Relaxed surfaces of CuAlO2 (P63/mmc)

Miller indices refer to the conventional cell with roughly a = 2.9 Å, c = 11.3 Å. A slab's termination, or an adsorbate's site, needn't be the most stable one. Unless it was free, the lattice is the bulk crystal's, which may come from another functional.

A (10-10) slab (10 Al, 10 Cu and 20 O atoms), relaxed in r2SCAN:
40
Lattice="2.8449 0 0 0 11.2952 0 0 0 25.6376" pbc="T T F"
O 0 6.61 7.091
Cu 0 8.471 7.078
O 0 10.333 7.091
Al 1.422 5.861 7.913
Al 1.422 11.082 7.913
O 0 0.951 8.62
O 0 4.697 8.62
Cu 0 2.824 8.73
O 1.422 6.612 9.592
Cu 1.422 8.471 9.591
O 1.422 10.33 9.592
Al 0 0.028 10.352
Al 0 5.62 10.352
O 1.422 0.974 11.165
Cu 1.422 2.824 11.166
O 1.422 4.673 11.165
O 0 6.602 12.001
Cu 0 8.471 11.993
O 0 10.34 12.001
Al 1.422 0 12.819
Al 1.422 5.648 12.819
O 0 0.955 13.636
Cu 0 2.824 13.644
O 0 4.693 13.636
O 1.422 6.622 14.473
Cu 1.422 8.471 14.472
O 1.422 10.321 14.473
Al 0 5.676 15.286
Al 0 11.267 15.286
O 1.422 0.965 16.045
Cu 1.422 2.824 16.047
O 1.422 4.683 16.045
Cu 0 8.471 16.908
O 0 6.598 17.018
O 0 10.344 17.018
Al 1.422 0.213 17.725
Al 1.422 5.435 17.725
O 0 0.963 18.547
O 0 4.685 18.547
Cu 0 2.824 18.56
